Relaxed structures: Fe23RuSi4

A second Ru atom was put on Fe sites at different distances from the first, in Ru-doped Fe6Si. All runs used one cell of 28 atoms, in which the atoms and the lattice relaxed.

Fe23RuSi4 (R3m), spin-polarized, relaxed in r2SCAN:
{"group": "R3m", "cell": {"a": 8.076, "c": 17.254}, "sites": [["Fe", "3a", 0, 0, 0.2187], ["Fe", "3a", 0, 0, 0.3573], ["Fe", "3a", 0, 0, 0.6436], ["Fe", "3a", 0, 0, 0.785], ["Fe", "3a", 0, 0, 0.9256], ["Fe", "9b", 0.0045, 0.5023, 0.3549], ["Fe", "9b", 0.1668, 0.3337, 0.4064], ["Fe", "9b", 0.1669, 0.3337, 0.9769], ["Fe", "9b", 0.167, 0.334, 0.2602], ["Fe", "9b", 0.1675, 0.335, 0.5479], ["Fe", "9b", 0.1693, 0.3386, 0.1193], ["Ru", "3a", 0, 0, 0.0738], ["Si", "3a", 0, 0, 0.5017], ["Si", "9b", 0.1672, 0.3345, 0.8324]]}

Fe23RuSi4 (R3m), spin-polarized, relaxed in PBEsol:
{"group": "R3m", "cell": {"a": 7.876, "c": 17.045}, "sites": [["Fe", "3a", 0, 0, 0.1431], ["Fe", "3a", 0, 0, 0.2839], ["Fe", "3a", 0, 0, 0.4243], ["Fe", "3a", 0, 0, 0.7175], ["Fe", "3a", 0, 0, 0.8571], ["Fe", "9b", 0.0002, 0.5001, 0.5721], ["Fe", "9b", 0.0004, 0.5002, 0.428], ["Fe", "9b", 0.0006, 0.5003, 0.7149], ["Fe", "9b", 0.0054, 0.5027, 0.8554], ["Fe", "9b", 0.1668, 0.3336, 0.4774], ["Fe", "9b", 0.1685, 0.337, 0.619], ["Ru", "3a", 0, 0, 0.5713], ["Si", "3a", 0, 0, 0.0011], ["Si", "9b", 0.0007, 0.5003, 0.0003]]}

Fe11RuSi2 (Cm), close pair, spin-polarized, relaxed in r2SCAN:
{"group": "Cm", "cell": {"a": 12.519, "b": 8.105, "c": 7.39, "beta": 118.9}, "sites": [["Fe", "2a", 0.0671, 0, 0.9306], ["Fe", "2a", 0.0759, 0.5, 0.9265], ["Fe", "2a", 0.1433, 0, 0.3569], ["Fe", "2a", 0.1491, 0.5, 0.3588], ["Fe", "2a", 0.2148, 0.5, 0.7838], ["Fe", "2a", 0.2824, 0, 0.2186], ["Fe", "2a", 0.2848, 0.5, 0.2131], ["Fe", "2a", 0.3566, 0.5, 0.6451], ["Fe", "2a", 0.3596, 0, 0.6415], ["Fe", "2a", 0.4259, 0.5, 0.0742], ["Fe", "4b", 0.0345, 0.2527, 0.7144], ["Fe", "4b", 0.1059, 0.2486, 0.1437], ["Fe", "4b", 0.1773, 0.2537, 0.5702], ["Fe", "4b", 0.3228, 0.251, 0.4253], ["Fe", "4b", 0.3936, 0.2526, 0.8525], ["Fe", "4b", 0.4656, 0.2533, 0.2885], ["Ru", "2a", 0.2079, 0, 0.7867], ["Ru", "2a", 0.4323, 0, 0.0794], ["Si", "2a", 0.0023, 0.5, 0.4944], ["Si", "2a", 0.4956, 0.5, 0.4973], ["Si", "4b", 0.2514, 0.253, 0.0022]]}

Fe11RuSi2 (Cm), close pair, spin-polarized, relaxed in PBEsol:
{"group": "Cm", "cell": {"a": 12.319, "b": 7.905, "c": 7.306, "beta": 119.59}, "sites": [["Fe", "2a", 0.0675, 0, 0.9334], ["Fe", "2a", 0.0768, 0.5, 0.9236], ["Fe", "2a", 0.1438, 0, 0.3588], ["Fe", "2a", 0.149, 0.5, 0.3609], ["Fe", "2a", 0.2159, 0.5, 0.7826], ["Fe", "2a", 0.2827, 0, 0.2156], ["Fe", "2a", 0.2845, 0.5, 0.216], ["Fe", "2a", 0.3577, 0.5, 0.6447], ["Fe", "2a", 0.3585, 0, 0.6422], ["Fe", "2a", 0.4269, 0.5, 0.0741], ["Fe", "4b", 0.0351, 0.2492, 0.7144], ["Fe", "4b", 0.1057, 0.249, 0.1437], ["Fe", "4b", 0.1776, 0.2553, 0.5668], ["Fe", "4b", 0.3222, 0.2497, 0.4272], ["Fe", "4b", 0.3928, 0.2535, 0.8523], ["Fe", "4b", 0.465, 0.2519, 0.2872], ["Ru", "2a", 0.2107, 0, 0.785], ["Ru", "2a", 0.4351, 0, 0.0761], ["Si", "2a", 0.0007, 0.5, 0.4997], ["Si", "2a", 0.4938, 0.5, 0.4948], ["Si", "4b", 0.2498, 0.2555, 0.0046]]}

Fe11RuSi2 (Pm), middle pair, spin-polarized, relaxed in r2SCAN:
{"group": "Pm", "cell": {"a": 6.226, "b": 4.05, "c": 7.022, "beta": 111.93}, "sites": [["Fe", "1a", 0.1426, 0, 0.7163], ["Fe", "1a", 0.2812, 0, 0.4277], ["Fe", "1a", 0.4301, 0, 0.1438], ["Fe", "1a", 0.5607, 0, 0.8487], ["Fe", "1a", 0.7187, 0, 0.5729], ["Fe", "1a", 0.8609, 0, 0.2926], ["Fe", "1b", 0.1546, 0.5, 0.2169], ["Fe", "1b", 0.2774, 0.5, 0.9255], ["Fe", "1b", 0.4304, 0.5, 0.6429], ["Fe", "1b", 0.568, 0.5, 0.3601], ["Fe", "1b", 0.8579, 0.5, 0.7807], ["Ru", "1b", 0.7209, 0.5, 0.0726], ["Si", "1a", 0.9942, 0, 0.9995], ["Si", "1b", 0.0025, 0.5, 0.5]]}

Fe11RuSi2 (Pm), middle pair, spin-polarized, relaxed in PBEsol:
{"group": "Pm", "cell": {"a": 6.144, "b": 3.956, "c": 6.857, "beta": 111.72}, "sites": [["Fe", "1a", 0.1434, 0, 0.7142], ["Fe", "1a", 0.2849, 0, 0.4281], ["Fe", "1a", 0.4331, 0, 0.1447], ["Fe", "1a", 0.563, 0, 0.8485], ["Fe", "1a", 0.716, 0, 0.5719], ["Fe", "1a", 0.8604, 0, 0.2911], ["Fe", "1b", 0.1517, 0.5, 0.2176], ["Fe", "1b", 0.2744, 0.5, 0.925], ["Fe", "1b", 0.43, 0.5, 0.6431], ["Fe", "1b", 0.5685, 0.5, 0.3615], ["Fe", "1b", 0.8544, 0.5, 0.7809], ["Ru", "1b", 0.7143, 0.5, 0.0714], ["Si", "1a", 0.0017, 0, 0.0001], ["Si", "1b", 0.0041, 0.5, 0.5019]]}

Fe11RuSi2 (R3m), far pair, spin-polarized, relaxed in r2SCAN:
{"group": "R3m", "cell": {"a": 8.097, "c": 17.355}, "sites": [["Fe", "3a", 0, 0, 0.1406], ["Fe", "3a", 0, 0, 0.43], ["Fe", "3a", 0, 0, 0.7188], ["Fe", "3a", 0, 0, 0.8559], ["Fe", "9b", 0.0001, 0.5, 0.144], ["Fe", "9b", 0.0005, 0.5003, 0.4266], ["Fe", "9b", 0.0008, 0.5004, 0.715], ["Fe", "9b", 0.0045, 0.5023, 0.8545], ["Fe", "9b", 0.0045, 0.5023, 0.5718], ["Fe", "9b", 0.1692, 0.3384, 0.6193], ["Ru", "3a", 0, 0, 0.2883], ["Ru", "3a", 0, 0, 0.5747], ["Si", "3a", 0, 0, 0.9988], ["Si", "9b", 0.1685, 0.3371, 0.3329]]}

Fe11RuSi2 (R3m), far pair, spin-polarized, relaxed in PBEsol:
{"group": "R3m", "cell": {"a": 7.905, "c": 17.15}, "sites": [["Fe", "3a", 0, 0, 0.2183], ["Fe", "3a", 0, 0, 0.356], ["Fe", "3a", 0, 0, 0.6405], ["Fe", "3a", 0, 0, 0.9291], ["Fe", "9b", 0.0002, 0.5001, 0.2148], ["Fe", "9b", 0.0005, 0.5003, 0.644], ["Fe", "9b", 0.0005, 0.5003, 0.9275], ["Fe", "9b", 0.0063, 0.5031, 0.3552], ["Fe", "9b", 0.0076, 0.5038, 0.0707], ["Fe", "9b", 0.169, 0.3381, 0.1188], ["Ru", "3a", 0, 0, 0.0729], ["Ru", "3a", 0, 0, 0.7851], ["Si", "3a", 0, 0, 0.5], ["Si", "9b", 0.1695, 0.339, 0.835]]}
